Relaxed structures: Pnnm NiSb2(010) on I4/mcm CuAl2(110)

8 cells of NiSb2(010) on 8 of CuAl2(110), with [10-3] along [1-1-5]; the film is strained by +4.4% and −2.3% in the plane and −0.8% along its normal. The learned potential PET-MAD placed the film on the substrate, for up to three pairs of terminations. DFT then relaxed up to 6 Å on each side of the interface, with the rest of the substrate held and the rest of the film rigid, and the same atoms of each slab alone.

The interface (96 Al, 48 Cu, 32 Ni and 64 Sb atoms), relaxed in r2SCAN+rVV10:
240
Lattice="11.9781 -4.2355 0 2.3956 12.7066 0 0 0 38.4" pbc="T T F"
Al 7.184 -2.114 7.308
Al 11.975 -2.114 7.308
Al 4.788 2.121 7.308
Al 9.579 2.121 7.308
Al 2.392 6.357 7.308
Al 7.184 6.357 7.308
Al 11.975 6.357 7.308
Al 4.788 10.592 7.308
Cu 1.197 0.002 7.747
Cu 3.594 0 7.743
Cu 5.988 0.002 7.747
Cu 8.385 0 7.743
Cu 10.78 0.002 7.747
Cu 1.199 4.236 7.743
Cu 3.593 4.237 7.747
Cu 5.99 4.236 7.743
Cu 8.384 4.237 7.747
Cu 10.781 4.236 7.743
Cu 13.175 4.237 7.747
Cu 3.594 8.471 7.743
Cu 5.989 8.473 7.747
Cu 8.385 8.471 7.743
Cu 10.78 8.473 7.747
Cu 13.177 8.471 7.743
Al 9.582 -2.116 8.456
Al 2.395 2.119 8.456
Al 7.186 2.119 8.456
Al 11.978 2.119 8.456
Al 4.791 6.355 8.456
Al 9.582 6.355 8.456
Al 2.395 10.59 8.456
Al 7.187 10.59 8.456
Al 11.977 -3.481 9.849
Al 2.394 -0.746 9.848
Al 7.185 -0.746 9.848
Al 11.976 -0.746 9.848
Al 4.79 0.754 9.849
Al 9.581 0.754 9.849
Al 4.79 3.489 9.848
Al 9.581 3.489 9.848
Al 2.394 4.99 9.849
Al 7.186 4.99 9.849
Al 11.977 4.99 9.849
Al 2.394 7.725 9.848
Al 7.185 7.725 9.848
Al 11.976 7.725 9.848
Al 4.79 9.226 9.849
Al 9.581 9.225 9.849
Al 9.583 -2.117 11.183
Al 2.396 2.118 11.183
Al 7.187 2.118 11.183
Al 11.978 2.118 11.183
Al 4.792 6.354 11.183
Al 9.583 6.354 11.183
Al 2.396 10.589 11.183
Al 7.187 10.589 11.183
Cu 1.198 0 11.935
Cu 3.593 0 11.935
Cu 5.989 0 11.935
Cu 8.385 0 11.935
Cu 10.78 0 11.935
Cu 1.198 4.235 11.935
Cu 3.593 4.235 11.935
Cu 5.989 4.236 11.935
Cu 8.385 4.235 11.935
Cu 10.78 4.235 11.935
Cu 13.176 4.235 11.935
Cu 3.593 8.471 11.935
Cu 5.989 8.471 11.935
Cu 8.385 8.471 11.935
Cu 10.78 8.471 11.935
Cu 13.176 8.471 11.935
Al 7.187 -2.118 12.704
Al 11.978 -2.118 12.704
Al 4.791 2.118 12.704
Al 9.582 2.118 12.704
Al 2.396 6.353 12.704
Al 7.187 6.353 12.704
Al 11.978 6.353 12.704
Al 4.791 10.589 12.704
Al 9.559 -0.775 14.015
Al 11.997 0.766 14
Al 7.17 3.47 14.046
Al 4.799 7.699 14.039
Al 9.543 7.696 14.019
Al 2.377 9.231 14.018
Al 12.006 9.227 14.043
Al 4.809 -0.735 14.093
Al 2.446 0.715 14.093
Al 7.184 0.768 14.085
Al 2.412 3.433 14.076
Al 11.942 3.499 14.057
Al 4.789 4.973 14.063
Al 9.565 4.958 14.092
Al 7.169 9.265 14.059
Al 2.427 11.937 14.069
Al 2.398 6.248 15.214
Al 11.957 6.268 15.229
Al 12.075 -2.224 15.322
Al 7.117 6.403 15.33
Al 7.147 -2.089 15.365
Al 4.801 2.059 15.412
Al 9.498 2.185 15.366
Al 4.857 10.602 15.372
Cu 10.821 -0.067 16.022
Cu 10.794 8.413 16.036
Cu 3.518 8.404 16.074
Cu 1.232 -0.036 16.195
Cu 8.427 0.035 16.207
Cu 1.225 4.168 16.249
Cu 5.977 4.193 16.178
Cu 13.101 4.245 16.167
Cu 8.355 4.254 16.193
Cu 5.926 8.55 16.246
Cu 8.316 8.538 16.223
Cu 3.635 -0.041 16.339
Cu 6.042 -0.016 16.31
Cu 3.584 4.201 16.282
Cu 13.2 8.39 16.276
Al 11.938 2.054 16.542
Cu 10.734 4.29 16.632
Al 9.57 -2.109 16.716
Al 9.443 6.433 16.668
Al 4.79 6.363 16.778
Al 2.47 10.532 16.815
Al 7.236 2.12 17.022
Al 2.478 2.013 17.106
Al 7.235 10.617 17.152
Al 2.254 6.921 17.742
Al 11.889 6.745 17.78
Al 11.938 -1.379 17.939
Al 9.819 9.449 17.978
Al 9.848 0.951 18.085
Al 7.034 5.388 18.068
Al 4.845 3.183 18.197
Al 4.594 11.688 18.288
Al 4.33 9.003 18.351
Al 7.516 -0.688 18.537
Al 5.019 0.641 18.528
Al 6.911 8.023 18.564
Al 2.334 4.38 18.722
Al 10.3 -3.547 18.85
Al 11.491 3.035 18.925
Al 9.47 4.876 18.932
Sb 8.062 2.216 19.832
Sb 1.412 1.074 19.909
Sb 6.751 10.962 19.977
Sb 10.825 -0.524 20.22
Sb 5.438 4.803 20.239
Sb 12.066 5.765 20.237
Sb 9.361 8.271 20.246
Sb 2.798 7.402 20.269
Ni 5.633 2.323 20.745
Ni 8.405 -0.206 20.844
Ni 4.348 11.37 20.84
Ni 11.1 -2.933 21.006
Ni 3.054 4.991 20.989
Ni 6.993 8.654 20.983
Ni 12.4 3.441 21.072
Ni 9.721 6.004 21.104
Sb 8.683 -2.63 21.733
Sb 6.038 -0.004 21.675
Sb 3.258 2.556 21.662
Sb 13.921 7.402 21.747
Sb 12.642 1.045 21.781
Sb 9.938 3.615 21.769
Sb 7.304 6.307 21.841
Sb 4.623 9.024 21.819
Sb 2.779 -0.53 23.117
Sb 6.598 3.124 23.098
Sb 12.011 -2.138 23.227
Sb 9.294 0.511 23.159
Sb 7.853 9.509 23.221
Sb 13.254 4.233 23.289
Sb 3.939 5.783 23.262
Sb 10.581 6.864 23.295
Ni 5.172 -0.794 24.015
Ni 11.733 0.259 24.048
Ni 2.456 1.846 24.016
Ni 9.021 2.885 24.032
Ni 6.367 5.522 24.061
Ni 13.007 6.632 24.066
Ni 3.705 8.201 24.07
Ni 10.27 9.27 24.065
Sb 7.59 -1.035 24.891
Sb 4.885 1.602 24.865
Sb 11.461 2.654 24.911
Sb 2.187 4.229 24.911
Sb 8.792 5.272 24.918
Sb 6.121 7.94 24.91
Sb 12.69 9.018 24.914
Sb 3.458 10.627 24.877
Sb 10.87 -0.544 26.306
Sb 1.587 1.044 26.306
Sb 8.175 2.103 26.306
Sb 5.48 4.75 26.306
Sb 12.068 5.809 26.306
Sb 2.785 7.397 26.306
Sb 9.373 8.456 26.306
Sb 6.678 11.103 26.306
Ni 11.143 -2.932 27.153
Ni 8.448 -0.285 27.153
Ni 5.753 2.362 27.153
Ni 12.341 3.421 27.153
Ni 3.058 5.009 27.153
Ni 9.646 6.068 27.153
Ni 6.951 8.715 27.153
Ni 4.256 11.363 27.153
Sb 8.729 -2.666 27.976
Sb 6.034 -0.019 27.976
Sb 12.622 1.04 27.976
Sb 3.339 2.629 27.976
Sb 9.927 3.687 27.976
Sb 7.232 6.335 27.976
Sb 13.819 7.394 27.976
Sb 4.537 8.982 27.976
Sb 11.866 -2.275 29.578
Sb 2.583 -0.686 29.578
Sb 9.171 0.373 29.578
Sb 6.476 3.02 29.578
Sb 13.064 4.079 29.578
Sb 3.781 5.667 29.578
Sb 10.369 6.726 29.578
Sb 7.674 9.373 29.578
Ni 5.091 -0.853 30.073
Ni 11.679 0.206 30.073
Ni 2.396 1.794 30.073
Ni 8.984 2.853 30.073
Ni 6.289 5.5 30.073
Ni 12.877 6.559 30.073
Ni 3.594 8.148 30.073
Ni 10.182 9.207 30.073
Sb 7.328 -1.287 31.151
Sb 4.633 1.36 31.151
Sb 11.221 2.419 31.151
Sb 1.938 4.007 31.151
Sb 8.526 5.066 31.151
Sb 5.831 7.713 31.151
Sb 12.419 8.772 31.151
Sb 3.136 10.361 31.151

The strained slab of Pnnm NiSb2(010) alone (32 Ni and 64 Sb atoms), relaxed in r2SCAN+rVV10:
96
Lattice="11.9781 -4.2355 0 2.3956 12.7066 0 0 0 25.6" pbc="T T F"
Sb 10.615 -0.765 7.281
Sb 1.332 0.824 7.281
Sb 7.919 1.882 7.281
Sb 5.224 4.53 7.281
Sb 11.812 5.589 7.281
Sb 2.529 7.178 7.281
Sb 9.117 8.236 7.281
Sb 6.422 10.883 7.281
Ni 11.062 -2.993 8.325
Ni 8.367 -0.346 8.325
Ni 5.671 2.302 8.325
Ni 12.259 3.361 8.326
Ni 2.976 4.95 8.326
Ni 9.564 6.008 8.325
Ni 6.869 8.656 8.325
Ni 4.174 11.303 8.325
Sb 8.563 -2.817 8.843
Sb 5.868 -0.17 8.843
Sb 12.456 0.889 8.844
Sb 3.173 2.478 8.843
Sb 9.761 3.536 8.843
Sb 7.066 6.184 8.843
Sb 13.654 7.242 8.844
Sb 4.371 8.831 8.844
Sb 12.072 -2.115 10.393
Sb 2.789 -0.527 10.393
Sb 9.376 0.532 10.393
Sb 6.681 3.179 10.393
Sb 13.269 4.238 10.393
Sb 3.986 5.826 10.393
Sb 10.574 6.885 10.393
Sb 7.879 9.532 10.393
Ni 5.175 -0.804 11.261
Ni 11.763 0.255 11.261
Ni 2.48 1.843 11.261
Ni 9.068 2.902 11.261
Ni 6.373 5.549 11.261
Ni 12.961 6.608 11.261
Ni 3.678 8.196 11.261
Ni 10.266 9.255 11.261
Sb 7.598 -1.044 12.089
Sb 4.903 1.603 12.089
Sb 11.491 2.662 12.089
Sb 2.208 4.25 12.089
Sb 8.796 5.309 12.089
Sb 6.101 7.957 12.089
Sb 12.688 9.015 12.089
Sb 3.406 10.604 12.089
Sb 10.885 -0.532 13.497
Sb 1.602 1.056 13.497
Sb 8.19 2.115 13.497
Sb 5.495 4.763 13.497
Sb 12.082 5.821 13.497
Sb 2.799 7.41 13.497
Sb 9.387 8.469 13.497
Sb 6.692 11.116 13.497
Ni 11.158 -2.92 14.344
Ni 8.463 -0.272 14.344
Ni 5.768 2.375 14.344
Ni 12.355 3.434 14.344
Ni 3.072 5.022 14.344
Ni 9.66 6.081 14.344
Ni 6.965 8.728 14.344
Ni 4.27 11.375 14.344
Sb 8.743 -2.653 15.167
Sb 6.048 -0.006 15.167
Sb 12.636 1.053 15.167
Sb 3.353 2.641 15.167
Sb 9.941 3.7 15.167
Sb 7.246 6.347 15.167
Sb 13.834 7.406 15.167
Sb 4.551 8.994 15.167
Sb 11.88 -2.262 16.768
Sb 2.597 -0.674 16.768
Sb 9.185 0.385 16.768
Sb 6.49 3.032 16.768
Sb 13.078 4.091 16.768
Sb 3.795 5.68 16.768
Sb 10.383 6.739 16.768
Sb 7.688 9.386 16.768
Ni 5.106 -0.84 17.263
Ni 11.694 0.219 17.263
Ni 2.41 1.807 17.263
Ni 8.998 2.866 17.263
Ni 6.303 5.513 17.263
Ni 12.891 6.572 17.263
Ni 3.608 8.16 17.263
Ni 10.196 9.219 17.263
Sb 7.342 -1.274 18.342
Sb 4.647 1.373 18.342
Sb 11.235 2.432 18.342
Sb 1.952 4.02 18.342
Sb 8.54 5.079 18.342
Sb 5.845 7.726 18.342
Sb 12.433 8.785 18.342
Sb 3.15 10.373 18.342

The interface (96 Al, 48 Cu, 32 Ni and 64 Sb atoms), relaxed in r2SCAN+rVV10:
240
Lattice="11.9781 -4.2355 0 2.3956 12.7066 0 0 0 38.4" pbc="T T F"
Al 11.97 -3.487 7.285
Al 2.391 -0.738 7.283
Al 7.182 -0.738 7.283
Al 11.973 -0.738 7.283
Al 4.783 0.748 7.285
Al 9.574 0.748 7.285
Al 4.786 3.497 7.283
Al 9.577 3.497 7.283
Al 2.387 4.984 7.285
Al 7.179 4.984 7.285
Al 11.97 4.984 7.285
Al 2.391 7.733 7.283
Al 7.182 7.733 7.283
Al 11.973 7.733 7.283
Al 4.783 9.219 7.285
Al 9.574 9.219 7.285
Al 9.578 -2.114 8.534
Al 2.391 2.121 8.534
Al 7.182 2.121 8.534
Al 11.974 2.121 8.534
Al 4.787 6.357 8.534
Al 9.578 6.357 8.534
Al 2.391 10.592 8.534
Al 7.182 10.592 8.534
Cu 1.195 0.005 9.419
Cu 3.589 0.005 9.422
Cu 5.986 0.005 9.419
Cu 8.38 0.005 9.422
Cu 10.777 0.005 9.419
Cu 1.194 4.24 9.422
Cu 3.59 4.241 9.419
Cu 5.985 4.24 9.422
Cu 8.381 4.241 9.419
Cu 10.776 4.24 9.422
Cu 13.173 4.241 9.419
Cu 3.589 8.476 9.422
Cu 5.986 8.476 9.419
Cu 8.38 8.476 9.422
Cu 10.777 8.476 9.419
Cu 13.172 8.476 9.422
Al 7.181 -2.112 10.122
Al 11.973 -2.112 10.122
Al 4.786 2.123 10.122
Al 9.577 2.123 10.122
Al 2.39 6.359 10.122
Al 7.181 6.359 10.122
Al 11.973 6.359 10.122
Al 4.786 10.594 10.122
Al 4.789 -0.767 11.516
Al 9.58 -0.767 11.516
Al 2.392 0.781 11.518
Al 7.184 0.781 11.518
Al 11.975 0.781 11.518
Al 2.393 3.469 11.516
Al 7.185 3.469 11.516
Al 11.976 3.469 11.516
Al 4.788 5.017 11.518
Al 9.579 5.017 11.518
Al 4.789 7.704 11.516
Al 9.58 7.704 11.516
Al 2.392 9.252 11.518
Al 7.184 9.252 11.518
Al 11.975 9.252 11.518
Al 2.393 11.94 11.516
Al 7.187 -2.118 12.842
Al 11.978 -2.118 12.842
Al 4.791 2.118 12.842
Al 9.582 2.118 12.842
Al 2.396 6.353 12.842
Al 7.187 6.353 12.842
Al 11.978 6.353 12.842
Al 4.791 10.589 12.842
Cu 1.196 -0.003 13.624
Cu 3.587 0.014 13.64
Cu 5.987 0.007 13.605
Cu 8.388 -0.003 13.616
Cu 10.784 -0.013 13.627
Cu 1.19 4.24 13.612
Cu 3.581 4.239 13.62
Cu 5.984 4.247 13.618
Cu 8.395 4.231 13.624
Cu 10.792 4.225 13.62
Cu 13.174 4.229 13.642
Cu 5.972 8.491 13.593
Cu 8.386 8.467 13.615
Cu 10.792 8.476 13.611
Cu 13.18 8.481 13.639
Cu 3.578 8.466 13.653
Al 7.19 2.119 14.345
Al 9.607 6.351 14.328
Al 2.394 10.59 14.287
Al 9.587 -2.117 14.404
Al 2.37 2.119 14.361
Al 11.973 2.113 14.368
Al 4.777 6.367 14.367
Al 7.179 10.596 14.352
Al 7.176 -0.779 15.684
Al 11.995 -0.78 15.748
Al 9.627 0.704 15.729
Al 4.788 0.77 15.726
Al 9.595 3.425 15.724
Al 4.754 3.53 15.71
Al 7.192 5.006 15.674
Al 2.371 5.066 15.708
Al 12.013 7.659 15.72
Al 7.133 7.773 15.666
Al 9.588 9.236 15.692
Al 4.756 9.26 15.748
Al 11.985 -3.503 15.773
Al 2.406 -0.753 15.762
Al 11.954 4.937 15.789
Al 2.377 7.777 15.836
Al 2.326 2.14 17.034
Al 7.229 2.094 16.992
Al 12.013 2.132 17.046
Al 9.605 6.311 16.967
Al 2.346 10.586 16.954
Al 7.144 10.608 17.022
Al 9.724 -2.159 17.132
Al 4.629 6.422 17.057
Cu 10.788 8.391 17.704
Cu 8.413 -0.137 17.777
Cu 6.03 0.013 17.768
Cu 8.353 4.198 17.794
Cu 1.221 4.286 17.753
Cu 5.965 4.314 17.792
Cu 8.371 8.496 17.795
Cu 5.942 8.568 17.822
Cu 1.21 -0.079 17.857
Cu 3.608 0.02 17.936
Cu 10.743 4.157 17.878
Cu 3.578 4.325 17.865
Cu 13.187 8.413 17.939
Cu 10.821 -0.085 17.983
Cu 13.138 4.276 18.012
Al 7.14 6.453 18.004
Cu 3.544 8.623 18.027
Al 4.871 2.196 18.146
Al 7.221 -2.23 18.327
Al 9.505 1.939 18.291
Al 12.104 -2.223 18.724
Al 2.379 6.42 18.72
Al 11.598 6.289 18.779
Al 5.076 10.708 18.956
Sb 2.173 10.7 19.868
Sb 4.988 7.795 20.13
Sb 5.992 -0.781 20.215
Sb 12.525 0.238 20.204
Sb 3.181 1.63 20.16
Sb 7.42 5.069 20.246
Sb 11.385 9.065 20.16
Sb 10.395 3.355 20.331
Ni 2.528 8.262 20.769
Ni 10.178 0.879 20.877
Ni 8.978 9.506 20.896
Ni 3.61 -0.731 20.98
Ni 0.937 2.141 21.082
Ni 5.133 5.502 21.145
Ni 11.736 6.826 21.137
Ni 8.095 2.91 21.189
Sb 5.406 3.088 21.737
Sb 9.236 7.057 21.668
Sb 6.538 9.626 21.736
Sb 10.534 -1.706 21.757
Sb 1.273 -0.283 21.834
Sb 2.72 5.923 21.756
Sb 7.875 0.585 21.859
Sb 12.261 4.553 22.014
Sb 3.317 9.17 23.132
Sb 7.402 -2.493 23.213
Sb 11.292 1.316 23.239
Sb 4.632 0.123 23.253
Sb 2.025 2.84 23.273
Sb 5.963 6.481 23.288
Sb 12.544 7.676 23.314
Sb 8.728 3.881 23.378
Ni 9.823 -2.651 24.089
Ni 7.092 -0.109 24.111
Ni 4.45 2.527 24.086
Ni 1.748 5.237 24.074
Ni 8.387 6.286 24.078
Ni 5.679 8.889 24.08
Ni 2.959 11.567 24.11
Ni 11.147 3.678 24.164
Sb 9.55 -0.276 24.937
Sb 0.279 1.286 24.943
Sb 4.181 4.939 24.942
Sb 1.593 7.632 24.93
Sb 8.095 8.666 24.935
Sb 6.873 2.307 24.952
Sb 10.794 6.076 24.956
Sb 5.357 11.272 24.969
Sb 6.272 -0.875 26.353
Sb 3.577 1.772 26.353
Sb 10.165 2.831 26.353
Sb 0.882 4.419 26.353
Sb 7.47 5.478 26.353
Sb 4.775 8.125 26.353
Sb 11.363 9.184 26.353
Sb 2.08 10.772 26.353
Ni 3.85 -0.616 27.2
Ni 10.438 0.443 27.2
Ni 1.155 2.031 27.2
Ni 7.743 3.09 27.2
Ni 5.048 5.737 27.2
Ni 11.636 6.796 27.2
Ni 2.353 8.384 27.2
Ni 8.941 9.443 27.2
Sb 10.719 -1.938 28.023
Sb 1.436 -0.35 28.023
Sb 8.024 0.709 28.023
Sb 5.329 3.356 28.023
Sb 11.916 4.415 28.023
Sb 2.634 6.004 28.023
Sb 9.221 7.063 28.023
Sb 6.526 9.71 28.023
Sb 4.573 0.042 29.625
Sb 11.161 1.1 29.625
Sb 1.878 2.689 29.625
Sb 8.466 3.748 29.625
Sb 5.771 6.395 29.625
Sb 12.359 7.454 29.625
Sb 3.076 9.042 29.625
Sb 9.664 10.101 29.625
Ni 9.776 -2.772 30.12
Ni 7.081 -0.125 30.12
Ni 4.386 2.522 30.12
Ni 10.974 3.581 30.12
Ni 1.691 5.17 30.12
Ni 8.279 6.228 30.12
Ni 5.584 8.876 30.12
Ni 2.889 11.523 30.12
Sb 12.013 -3.206 31.199
Sb 9.318 -0.559 31.199
Sb 6.623 2.088 31.199
Sb 13.211 3.147 31.199
Sb 3.928 4.735 31.199
Sb 10.516 5.794 31.199
Sb 7.821 8.441 31.199
Sb 5.126 11.089 31.199
